Relaxed structures from a DFT study of Cr on Ga's site at the threading edge (a-type) dislocation in GaN (P63mc)

They can include metastable forms and reference structures, such as a clean host or a free molecule. Learned potentials proposed many of the starting structures, and made any amorphous part.

The defect in the dipole's cell (CrGa339N340, net moment 3 μB), relaxed in r2SCAN:
680
Lattice="27.1054 0 -0.0001 1.511 27.6512 -0.0001 0 0 10.3674" pbc="T T T"
Ga 12.82 1.769 -0.001
Ga 26.247 1.753 -0.001
Ga 2.555 1.934 -0.001
Ga 9.427 1.946 -0.001
Ga 4.121 4.735 0
Ga 7.867 4.753 0.001
Ga 17.975 9.809 0
Ga 21.074 9.77 -0.001
Ga 14.911 9.947 0
Ga 24.164 9.852 0
Ga 27.194 10.047 0
Ga 11.896 10.133 0
Ga 16.499 12.696 0.001
Ga 25.586 12.767 0
Ga 13.503 12.899 0
Ga 10.528 13.126 0
Ga 7.514 13.287 -0.001
Ga 15.088 15.667 0.001
Ga 26.972 15.769 0
Ga 12.085 15.864 0.002
Ga 2.891 15.974 0.002
Ga 9.048 16.015 0.003
Ga 5.968 16.056 0.002
Ga 19.654 18.083 0.006
Ga 22.41 18.101 0.006
Ga 16.737 18.418 0.008
Ga 25.324 18.479 0.007
Ga 13.704 18.606 0.004
Ga 1.267 18.684 0.004
Ga 10.626 18.747 0.004
Ga 4.376 18.796 0.003
Ga 7.507 18.816 0.003
Ga 18.851 21.108 0.004
Ga 23.208 21.131 0.002
Ga 15.577 21.287 0
Ga 26.497 21.333 0
Ga 12.341 21.447 0
Ga 2.652 21.488 0
Ga 9.118 21.541 0.001
Ga 5.891 21.557 0
Ga 21.031 23.698 0.006
Ga 17.528 23.895 0.005
Ga 24.543 23.914 0.005
Ga 14.145 24.076 0.001
Ga 27.946 24.1 0.001
Ga 4.196 24.242 0
Ga 10.809 24.226 0
Ga 7.506 24.284 0
Ga 19.346 26.493 -0.001
Ga 22.718 26.495 -0.001
Ga 15.941 26.661 0.002
Ga 26.139 26.665 0.002
Ga 2.441 26.841 0
Ga 12.554 26.838 0
Ga 5.834 26.992 -0.001
Ga 9.176 26.991 -0.001
Cr 21.039 15.244 0.071
N 17.978 9.817 1.944
N 21.077 9.78 1.943
N 24.169 9.86 1.942
N 14.906 9.957 1.947
N 11.878 10.147 1.946
N 27.21 10.055 1.942
N 3.035 10.377 1.924
N 8.943 10.42 1.925
N 5.988 10.651 1.901
N 19.526 12.568 1.933
N 22.572 12.59 1.931
N 16.503 12.707 1.941
N 25.581 12.777 1.938
N 13.509 12.918 1.945
N 1.435 13.069 1.937
N 10.533 13.138 1.939
N 4.437 13.295 1.93
N 7.526 13.316 1.931
N 18.049 15.43 1.931
N 24.019 15.472 1.928
N 15.084 15.687 1.944
N 26.972 15.785 1.94
N 12.088 15.882 1.944
N 2.885 15.991 1.94
N 9.058 16.033 1.942
N 5.969 16.07 1.941
N 19.574 18.114 1.918
N 22.486 18.131 1.917
N 16.694 18.442 1.944
N 25.363 18.499 1.942
N 13.686 18.623 1.947
N 1.284 18.696 1.944
N 4.382 18.802 1.946
N 7.51 18.822 1.947
N 10.623 18.758 1.947
N 18.587 21.157 1.932
N 23.466 21.178 1.931
N 26.578 21.342 1.95
N 19.521 1.532 1.963
N 16.192 1.589 1.965
N 22.857 1.575 1.964
N 12.818 1.747 1.964
N 26.25 1.726 1.964
N 2.56 1.909 1.967
N 9.422 1.925 1.967
N 5.995 2.087 1.974
N 17.881 4.279 1.959
N 21.164 4.265 1.958
N 24.473 4.335 1.96
N 14.586 4.372 1.961
N 0.73 4.495 1.962
N 11.242 4.536 1.964
N 4.168 4.707 1.972
N 7.818 4.726 1.973
N 19.524 7.01 1.952
N 22.733 7.031 1.952
N 16.323 7.076 1.954
N 25.955 7.145 1.953
N 13.12 7.214 1.955
N 2.092 7.361 1.952
N 9.892 7.414 1.953
N 5.211 7.797 1.951
N 6.78 7.807 1.952
N 21.035 15.315 2.029
N 15.493 21.301 1.951
N 12.316 21.448 1.953
N 2.677 21.484 1.953
N 9.114 21.537 1.954
N 5.898 21.551 1.954
N 21.031 23.64 1.983
N 17.513 23.886 1.97
N 24.557 23.901 1.969
N 14.137 24.062 1.962
N 27.955 24.081 1.961
N 4.198 24.223 1.961
N 10.809 24.211 1.961
N 7.507 24.268 1.961
N 19.35 26.462 1.97
N 22.714 26.462 1.97
N 15.94 26.638 1.966
N 26.14 26.637 1.965
N 2.442 26.813 1.964
N 12.554 26.814 1.964
N 5.831 26.967 1.966
N 9.18 26.967 1.966
Ga 19.915 19.94 2.499
Ga 22.142 19.956 2.498
Ga 17.85 0.674 2.591
Ga 21.192 0.673 2.591
Ga 14.472 0.827 2.592
Ga 24.585 0.824 2.592
Ga 0.888 1 2.593
Ga 11.085 1.004 2.593
Ga 4.308 1.17 2.591
Ga 7.68 1.172 2.591
Ga 16.217 3.438 2.591
Ga 19.52 3.381 2.591
Ga 22.831 3.423 2.591
Ga 12.881 3.589 2.591
Ga 26.186 3.565 2.591
Ga 2.483 3.751 2.596
Ga 9.499 3.769 2.596
Ga 5.995 3.966 2.597
Ga 17.908 6.123 2.591
Ga 21.135 6.107 2.591
Ga 14.685 6.218 2.591
Ga 24.374 6.176 2.59
Ga 0.529 6.332 2.59
Ga 11.449 6.378 2.591
Ga 3.818 6.532 2.591
Ga 8.175 6.553 2.593
Ga 19.52 8.849 2.593
Ga 16.402 8.918 2.594
Ga 22.65 8.869 2.593
Ga 25.757 8.982 2.594
Ga 13.324 9.059 2.595
Ga 1.7 9.187 2.596
Ga 10.291 9.247 2.596
Ga 4.611 9.554 2.589
Ga 7.378 9.571 2.589
Ga 17.98 11.65 2.591
Ga 21.057 11.611 2.588
Ga 24.13 11.692 2.589
Ga 14.945 11.8 2.594
Ga 27.151 11.897 2.592
Ga 11.947 11.999 2.593
Ga 3.007 12.198 2.592
Ga 8.973 12.242 2.592
Ga 5.988 12.407 2.592
Ga 19.503 14.378 2.615
Ga 22.581 14.399 2.614
Ga 16.499 14.541 2.59
Ga 25.581 14.608 2.588
Ga 13.525 14.767 2.592
Ga 1.436 14.899 2.592
Ga 10.53 14.97 2.593
Ga 4.446 15.099 2.594
Ga 7.507 15.12 2.594
Ga 21.036 17.113 2.615
Ga 18.059 17.248 2.59
Ga 24.012 17.289 2.589
Ga 15.131 17.533 2.594
Ga 26.936 17.62 2.593
Ga 12.116 17.719 2.593
Ga 2.86 17.814 2.594
Ga 5.952 17.891 2.593
Ga 9.053 17.857 2.593
Ga 16.984 20.264 2.59
Ga 25.08 20.314 2.59
Ga 13.86 20.454 2.588
Ga 28.221 20.519 2.588
Ga 4.306 20.629 2.59
Ga 10.692 20.588 2.59
Ga 7.504 20.651 2.59
Ga 19.159 22.914 2.594
Ga 22.906 22.933 2.594
Ga 15.763 23.12 2.586
Ga 26.316 23.157 2.587
Ga 2.561 23.312 2.588
Ga 12.434 23.279 2.588
Ga 5.864 23.384 2.59
Ga 9.145 23.372 2.59
Ga 21.031 25.545 2.589
Ga 17.599 25.72 2.592
Ga 24.472 25.732 2.591
Ga 14.206 25.896 2.591
Ga 27.885 25.912 2.591
Ga 4.167 26.062 2.591
Ga 7.506 26.111 2.59
Ga 10.837 26.052 2.591
N 17.912 6.127 4.544
N 21.128 6.113 4.544
N 14.709 6.217 4.544
N 24.349 6.181 4.543
N 0.448 6.323 4.54
N 11.534 6.365 4.541
N 3.561 6.49 4.521
N 8.437 6.51 4.522
N 19.515 8.842 4.537
N 16.402 8.906 4.537
N 22.644 8.861 4.536
N 13.341 9.043 4.537
N 25.742 8.968 4.534
N 1.662 9.167 4.531
N 10.333 9.223 4.533
N 4.539 9.539 4.502
N 7.453 9.555 4.502
N 17.967 11.63 4.529
N 21.056 11.592 4.526
N 24.142 11.672 4.527
N 14.939 11.784 4.536
N 27.157 11.882 4.532
N 11.943 11.979 4.536
N 3.003 12.193 4.523
N 8.979 12.235 4.525
N 5.989 12.371 4.512
N 19.49 14.344 4.54
N 22.598 14.365 4.539
N 16.492 14.528 4.529
N 25.592 14.598 4.526
N 13.517 14.747 4.537
N 1.444 14.889 4.531
N 10.523 14.958 4.534
N 4.453 15.083 4.528
N 7.5 15.104 4.529
N 21.038 17.031 4.524
N 18.085 17.248 4.519
N 23.99 17.291 4.517
N 15.148 17.518 4.539
N 26.921 17.611 4.536
N 12.12 17.709 4.54
N 2.856 17.806 4.537
N 9.049 17.848 4.538
N 5.949 17.885 4.537
N 20.246 19.864 4.548
N 21.814 19.875 4.547
N 17.134 20.252 4.548
N 24.933 20.306 4.546
N 13.906 20.451 4.549
N 28.176 20.521 4.547
N 4.293 20.634 4.546
N 10.704 20.59 4.547
N 7.502 20.655 4.546
N 17.846 0.698 4.558
N 21.196 0.698 4.558
N 14.471 0.851 4.556
N 24.585 0.852 4.556
N 0.886 1.029 4.557
N 11.085 1.028 4.558
N 4.312 1.204 4.562
N 7.676 1.203 4.562
N 19.519 3.396 4.552
N 22.829 3.442 4.552
N 16.217 3.454 4.552
N 12.889 3.603 4.553
N 26.177 3.584 4.552
N 2.47 3.765 4.56
N 9.512 3.78 4.561
N 5.995 4.026 4.573
N 19.208 22.941 4.566
N 22.859 22.961 4.565
N 15.784 23.13 4.557
N 26.296 23.171 4.556
N 2.554 23.33 4.553
N 12.44 23.293 4.553
N 5.862 23.4 4.551
N 9.145 23.386 4.552
N 21.032 25.579 4.566
N 17.604 25.741 4.56
N 24.467 25.757 4.559
N 14.208 25.919 4.557
N 27.882 25.939 4.556
N 4.169 26.09 4.556
N 7.505 26.133 4.555
N 10.834 26.077 4.557
Ga 4.885 7.714 5.085
Ga 7.111 7.73 5.087
Ga 16.189 1.613 5.182
Ga 19.52 1.554 5.182
Ga 22.859 1.603 5.182
Ga 12.82 1.769 5.183
Ga 26.247 1.754 5.183
Ga 2.555 1.934 5.183
Ga 9.427 1.946 5.183
Ga 5.995 2.12 5.18
Ga 17.881 4.293 5.181
Ga 21.162 4.28 5.18
Ga 14.592 4.386 5.179
Ga 24.466 4.353 5.179
Ga 0.711 4.509 5.177
Ga 11.263 4.545 5.177
Ga 4.121 4.734 5.184
Ga 7.867 4.753 5.184
Ga 19.522 7.013 5.181
Ga 22.72 7.035 5.18
Ga 16.334 7.076 5.18
Ga 25.911 7.146 5.178
Ga 13.167 7.211 5.178
Ga 1.946 7.352 5.179
Ga 10.043 7.402 5.179
Ga 17.973 9.807 5.183
Ga 21.074 9.772 5.182
Ga 14.911 9.946 5.184
Ga 24.166 9.851 5.183
Ga 27.194 10.046 5.183
Ga 11.896 10.132 5.184
Ga 3.012 10.376 5.178
Ga 8.969 10.417 5.179
Ga 5.99 10.575 5.167
Ga 19.519 12.537 5.186
Ga 22.58 12.559 5.185
Ga 16.498 12.696 5.182
Ga 25.587 12.767 5.181
Ga 13.502 12.899 5.184
Ga 1.443 13.059 5.182
Ga 10.527 13.126 5.184
Ga 4.451 13.267 5.182
Ga 7.514 13.287 5.183
Ga 21.038 15.26 5.169
Ga 18.048 15.427 5.188
Ga 24.023 15.471 5.187
Ga 15.08 15.666 5.185
Ga 26.98 15.769 5.184
Ga 12.081 15.865 5.186
Ga 2.894 15.975 5.186
Ga 9.047 16.016 5.187
Ga 5.969 16.057 5.185
Ga 19.643 18.104 5.195
Ga 22.42 18.121 5.195
Ga 16.734 18.418 5.19
Ga 25.326 18.479 5.189
Ga 13.703 18.607 5.188
Ga 1.269 18.685 5.188
Ga 10.625 18.748 5.187
Ga 4.376 18.796 5.187
Ga 7.507 18.816 5.186
Ga 18.851 21.115 5.189
Ga 23.208 21.137 5.187
Ga 15.577 21.288 5.184
Ga 26.497 21.334 5.184
Ga 12.341 21.448 5.184
Ga 2.652 21.489 5.184
Ga 9.118 21.542 5.184
Ga 5.891 21.557 5.184
Ga 21.031 23.7 5.19
Ga 17.527 23.897 5.189
Ga 24.544 23.916 5.189
Ga 14.145 24.077 5.184
Ga 27.946 24.101 5.184
Ga 4.196 24.242 5.183
Ga 10.809 24.227 5.183
Ga 7.506 24.284 5.183
Ga 19.346 26.493 5.183
Ga 22.719 26.495 5.183
Ga 15.941 26.662 5.185
Ga 26.139 26.666 5.185
Ga 2.442 26.842 5.184
Ga 12.554 26.838 5.184
Ga 5.834 26.992 5.183
Ga 9.176 26.991 5.183
N 19.521 1.532 7.147
N 16.192 1.588 7.148
N 22.857 1.575 7.148
N 12.818 1.746 7.148
N 26.25 1.726 7.147
N 17.881 4.279 7.143
N 21.164 4.264 7.142
N 24.473 4.335 7.143
N 14.586 4.372 7.144
N 0.73 4.495 7.146
N 11.242 4.536 7.148
N 19.523 7.008 7.136
N 22.734 7.029 7.136
N 16.322 7.075 7.137
N 25.955 7.144 7.137
N 13.12 7.214 7.139
N 2.093 7.361 7.135
N 9.892 7.414 7.137
N 5.211 7.797 7.135
N 6.78 7.807 7.136
N 17.976 9.816 7.129
N 21.077 9.775 7.126
N 24.171 9.858 7.127
N 14.906 9.957 7.131
N 11.878 10.147 7.129
N 27.211 10.055 7.126
N 3.035 10.377 7.107
N 8.943 10.42 7.108
N 5.988 10.651 7.084
N 19.528 12.552 7.116
N 22.571 12.573 7.114
N 16.504 12.707 7.124
N 25.58 12.777 7.121
N 13.509 12.918 7.129
N 1.435 13.068 7.12
N 10.533 13.138 7.123
N 4.437 13.294 7.114
N 7.526 13.316 7.114
N 21.037 15.294 7.084
N 18.045 15.435 7.117
N 24.024 15.478 7.114
N 15.085 15.686 7.13
N 26.972 15.783 7.125
N 12.089 15.882 7.128
N 2.885 15.991 7.124
N 9.058 16.033 7.126
N 5.969 16.07 7.125
N 19.572 18.114 7.105
N 22.488 18.131 7.104
N 16.693 18.442 7.127
N 25.364 18.499 7.125
N 13.685 18.623 7.13
N 1.284 18.696 7.128
N 4.382 18.802 7.13
N 7.51 18.822 7.131
N 10.623 18.758 7.131
N 18.589 21.155 7.118
N 23.464 21.176 7.116
N 15.492 21.301 7.135
N 26.579 21.343 7.133
N 12.316 21.448 7.137
N 2.677 21.484 7.136
N 9.114 21.537 7.138
N 5.898 21.551 7.137
N 14.137 24.062 7.146
N 27.955 24.081 7.145
N 4.198 24.223 7.144
N 10.809 24.211 7.145
N 7.507 24.268 7.145
N 15.94 26.637 7.15
N 26.14 26.636 7.149
N 2.442 26.813 7.148
N 12.554 26.814 7.148
N 5.831 26.967 7.15
N 2.56 1.909 7.15
N 9.422 1.925 7.151
N 5.995 2.087 7.157
N 4.168 4.707 7.155
N 7.818 4.726 7.156
N 21.031 23.64 7.166
N 17.514 23.886 7.154
N 24.557 23.9 7.153
N 19.35 26.462 7.154
N 22.714 26.461 7.154
N 9.18 26.967 7.15
Ga 19.915 19.936 7.687
Ga 22.142 19.952 7.685
Ga 17.85 0.674 7.775
Ga 21.192 0.673 7.774
Ga 14.472 0.827 7.776
Ga 24.585 0.824 7.776
Ga 0.888 1 7.777
Ga 11.085 1.004 7.777
Ga 4.308 1.17 7.774
Ga 7.68 1.172 7.774
Ga 16.217 3.438 7.775
Ga 19.52 3.381 7.775
Ga 22.831 3.422 7.774
Ga 12.881 3.588 7.775
Ga 26.186 3.564 7.775
Ga 2.483 3.751 7.779
Ga 9.499 3.769 7.78
Ga 5.995 3.966 7.78
Ga 17.908 6.122 7.775
Ga 21.135 6.107 7.774
Ga 14.685 6.217 7.775
Ga 24.374 6.176 7.774
Ga 0.529 6.332 7.774
Ga 11.449 6.378 7.774
Ga 3.818 6.532 7.775
Ga 8.175 6.553 7.777
Ga 19.519 8.847 7.776
Ga 16.401 8.917 7.778
Ga 22.65 8.867 7.775
Ga 25.757 8.981 7.778
Ga 13.324 9.059 7.779
Ga 1.7 9.187 7.779
Ga 10.291 9.247 7.78
Ga 4.611 9.554 7.773
Ga 7.378 9.571 7.773
Ga 17.98 11.649 7.776
Ga 21.057 11.604 7.774
Ga 24.13 11.691 7.775
Ga 14.946 11.801 7.777
Ga 27.15 11.897 7.774
Ga 11.947 11.999 7.776
Ga 3.007 12.198 7.775
Ga 8.973 12.242 7.776
Ga 5.988 12.407 7.775
Ga 19.518 14.376 7.753
Ga 22.569 14.397 7.75
Ga 16.503 14.54 7.776
Ga 25.578 14.608 7.774
Ga 13.526 14.766 7.776
Ga 1.436 14.899 7.775
Ga 10.53 14.97 7.777
Ga 4.446 15.099 7.778
Ga 7.507 15.12 7.778
Ga 21.037 17.081 7.755
Ga 18.058 17.25 7.776
Ga 24.014 17.291 7.775
Ga 15.131 17.533 7.777
Ga 26.936 17.62 7.776
Ga 12.116 17.719 7.777
Ga 2.86 17.814 7.777
Ga 5.952 17.891 7.777
Ga 9.053 17.857 7.777
Ga 16.983 20.264 7.773
Ga 25.081 20.314 7.772
Ga 13.86 20.454 7.772
Ga 28.221 20.519 7.772
Ga 4.306 20.629 7.774
Ga 10.692 20.588 7.773
Ga 7.504 20.651 7.774
Ga 19.16 22.913 7.778
Ga 22.905 22.931 7.778
Ga 15.763 23.12 7.77
Ga 26.316 23.157 7.77
Ga 2.561 23.312 7.772
Ga 12.434 23.279 7.772
Ga 5.864 23.384 7.773
Ga 9.145 23.372 7.773
Ga 21.031 25.545 7.773
Ga 17.599 25.719 7.775
Ga 24.472 25.731 7.775
Ga 14.206 25.896 7.775
Ga 27.885 25.912 7.775
Ga 4.167 26.062 7.774
Ga 7.506 26.111 7.774
Ga 10.837 26.052 7.774
N 17.846 0.697 9.742
N 21.195 0.698 9.742
N 14.471 0.85 9.74
N 24.584 0.852 9.739
N 0.886 1.029 9.741
N 11.086 1.028 9.741
N 4.312 1.204 9.745
N 7.676 1.203 9.746
N 19.519 3.396 9.736
N 22.829 3.442 9.735
N 16.217 3.454 9.736
N 12.889 3.603 9.737
N 26.177 3.584 9.736
N 2.47 3.765 9.744
N 9.513 3.78 9.744
N 17.912 6.127 9.728
N 21.128 6.113 9.728
N 14.71 6.217 9.728
N 24.349 6.181 9.727
N 0.448 6.324 9.724
N 11.534 6.365 9.725
N 3.561 6.49 9.704
N 8.437 6.51 9.706
N 19.516 8.841 9.72
N 16.404 8.908 9.721
N 22.644 8.861 9.719
N 13.342 9.043 9.721
N 25.741 8.97 9.718
N 1.661 9.168 9.715
N 10.333 9.224 9.717
N 4.539 9.539 9.685
N 7.453 9.556 9.686
N 17.971 11.635 9.716
N 21.056 11.589 9.714
N 24.137 11.677 9.714
N 14.941 11.784 9.719
N 27.155 11.883 9.715
N 11.944 11.979 9.72
N 3.002 12.193 9.707
N 8.979 12.235 9.708
N 5.989 12.372 9.696
N 19.524 14.352 9.672
N 22.565 14.373 9.669
N 16.506 14.529 9.716
N 25.578 14.598 9.714
N 13.523 14.747 9.721
N 1.438 14.889 9.715
N 10.525 14.958 9.718
N 4.451 15.083 9.712
N 7.5 15.104 9.713
N 21.039 16.983 9.671
N 18.086 17.246 9.705
N 23.989 17.289 9.704
N 15.151 17.518 9.722
N 26.918 17.611 9.719
N 12.122 17.708 9.724
N 2.854 17.806 9.721
N 9.05 17.848 9.722
N 5.948 17.885 9.721
N 20.246 19.846 9.735
N 21.815 19.858 9.733
N 17.134 20.251 9.731
N 24.934 20.304 9.729
N 13.906 20.451 9.732
N 28.176 20.52 9.731
N 4.292 20.634 9.73
N 10.704 20.589 9.731
N 7.502 20.655 9.73
N 22.858 22.955 9.749
N 15.784 23.129 9.741
N 26.296 23.17 9.74
N 2.554 23.33 9.736
N 12.44 23.293 9.737
N 5.862 23.4 9.735
N 9.145 23.385 9.735
N 21.032 25.578 9.75
N 17.605 25.739 9.743
N 24.466 25.755 9.743
N 14.208 25.918 9.74
N 27.882 25.939 9.74
N 4.169 26.09 9.74
N 7.505 26.133 9.739
N 10.834 26.076 9.741
N 5.995 4.026 9.757
N 19.209 22.935 9.75
Ga 4.884 7.715 10.269
Ga 7.111 7.73 10.271
Ga 16.189 1.613 10.366
Ga 19.52 1.554 10.366
Ga 22.859 1.603 10.366
Ga 5.995 2.12 10.364
Ga 17.881 4.293 10.364
Ga 21.162 4.28 10.364
Ga 14.592 4.386 10.363
Ga 24.466 4.353 10.363
Ga 0.71 4.509 10.361
Ga 11.263 4.545 10.361
Ga 19.522 7.013 10.364
Ga 22.72 7.035 10.364
Ga 16.334 7.077 10.364
Ga 25.91 7.147 10.362
Ga 13.167 7.211 10.362
Ga 1.945 7.353 10.362
Ga 10.043 7.402 10.363
Ga 3.012 10.376 10.362
Ga 8.969 10.417 10.363
Ga 5.99 10.575 10.351
Ga 19.523 12.546 10.362
Ga 22.575 12.568 10.361
Ga 1.442 13.058 10.366
Ga 4.451 13.267 10.366
Ga 18.072 15.422 10.364
Ga 24 15.466 10.362
